Relaxed surfaces of Y2Ga3GeCd (Cmcm)

Miller indices refer to the conventional cell with roughly a = 4.2 Å, b = 34.0 Å, c = 4.3 Å. A slab's termination, or an adsorbate's site, needn't be the most stable one. Unless it was free, the lattice is the bulk crystal's, which may come from another functional.

A (010) slab (2 Cd, 6 Ga, 2 Ge and 4 Y atoms), relaxed in RPBE with the first 8 atoms held:
14
Lattice="4.1992 0 0 0 4.3076 0 0 0 30.5739" pbc="T T F"
Ga 0 1.077 11.279
Y 2.1 3.231 12.506
Ga 0 1.077 13.731
Ga 0 3.231 14.933
Y 2.1 1.077 16.157
Ga 0 3.231 17.384
Ga 0 1.077 18.552
Y 2.1 3.231 19.841
Ge 0 3.231 7.547
Y 2.1 1.077 8.619
Ga 0 3.231 10.002
Ge 0 1.077 21.019
Cd 0 3.231 23.02
Cd 2.1 1.077 23.054

A (010) slab (2 Cd, 6 Ga, 2 Ge and 4 Y atoms), relaxed in RPBE with the first 10 atoms held:
14
Lattice="4.1992 0 0 0 4.3076 0 0 0 30.5739" pbc="T T F"
Ge 0 3.231 6.297
Y 2.1 1.077 7.369
Ga 0 3.231 8.752
Ga 0 1.077 10.029
Y 2.1 3.231 11.256
Ga 0 1.077 12.481
Ga 0 3.231 13.683
Y 2.1 1.077 14.907
Ga 0 3.231 16.134
Ga 0 1.077 17.302
Y 2.1 3.231 18.717
Ge 0 1.077 19.785
Cd 0 3.231 21.831
Cd 2.1 1.077 21.864

A (010) slab with O added as an adsorbate (4 Cd, 12 Ga, 4 Ge, 1 O and 8 Y atoms), relaxed in RPBE with the first 22 atoms held:
29
Lattice="4.1992 4.3076 0 -4.1992 4.3076 0 0 0 30.5739" pbc="T T F"
Cd 0 3.231 6.304
Cd -2.1 5.384 6.27
Cd 2.1 5.384 6.27
Cd 0 7.538 6.304
Ge 0 1.077 8.305
Ge 0 5.384 8.305
Y -2.1 3.231 9.483
Y 2.1 3.231 9.483
Ga 0 1.077 10.772
Ga 0 5.384 10.772
Ga 0 3.231 11.94
Ga 0 7.538 11.94
Y -2.1 5.384 13.167
Y 2.1 5.384 13.167
Ga 0 3.231 14.391
Ga 0 7.538 14.391
Ga 0 1.077 15.593
Ga 0 5.384 15.593
Y -2.1 3.231 16.818
Y 2.1 3.231 16.818
Ga 0 1.077 18.044
Ga 0 5.384 18.044
Ga 0 3.182 19.298
Ga 0 7.588 19.296
Y -1.843 5.458 20.747
Y 1.843 5.458 20.747
Ge 0 8.068 21.722
Ge 0 3.028 21.826
O 0 5.04 21.853

A (010) slab with O added as an adsorbate (4 Cd, 12 Ga, 4 Ge, 1 O and 8 Y atoms), relaxed in RPBE with the first 22 atoms held:
29
Lattice="4.1992 4.3076 0 -4.1992 4.3076 0 0 0 30.5739" pbc="T T F"
Cd 0 3.231 6.304
Cd -2.1 5.384 6.27
Cd 2.1 5.384 6.27
Cd 0 7.538 6.304
Ge 0 1.077 8.305
Ge 0 5.384 8.305
Y -2.1 3.231 9.483
Y 2.1 3.231 9.483
Ga 0 1.077 10.772
Ga 0 5.384 10.772
Ga 0 3.231 11.94
Ga 0 7.538 11.94
Y -2.1 5.384 13.167
Y 2.1 5.384 13.167
Ga 0 3.231 14.391
Ga 0 7.538 14.391
Ga 0 1.077 15.593
Ga 0 5.384 15.593
Y -2.1 3.231 16.818
Y 2.1 3.231 16.818
Ga 0 1.077 18.044
Ga 0 5.384 18.044
Ga 0.002 3.177 19.305
Ga 0.002 7.592 19.305
Y -1.86 5.384 20.702
Y 1.863 5.384 20.702
Ge 0.002 2.936 21.81
O 0.002 5.384 21.792
Ge 0.002 7.833 21.81

A (010) slab (4 Cd, 12 Ga, 4 Ge and 8 Y atoms), relaxed in RPBE with the first 22 atoms held:
28
Lattice="4.1992 4.3076 0 -4.1992 4.3076 0 0 0 30.5739" pbc="T T F"
Cd 0 3.231 6.304
Cd -2.1 5.384 6.27
Cd 2.1 5.384 6.27
Cd 0 7.538 6.304
Ge 0 1.077 8.305
Ge 0 5.384 8.305
Y -2.1 3.231 9.483
Y 2.1 3.231 9.483
Ga 0 1.077 10.772
Ga 0 5.384 10.772
Ga 0 3.231 11.94
Ga 0 7.538 11.94
Y -2.1 5.384 13.167
Y 2.1 5.384 13.167
Ga 0 3.231 14.391
Ga 0 7.538 14.391
Ga 0 1.077 15.593
Ga 0 5.384 15.593
Y -2.1 3.231 16.818
Y 2.1 3.231 16.818
Ga 0 1.077 18.044
Ga 0 5.384 18.044
Ga 0 3.227 19.32
Ga 0 7.535 19.319
Y -2.099 5.381 20.685
Y 2.099 5.381 20.685
Ge 0 3.234 21.776
Ge 0 7.552 21.777
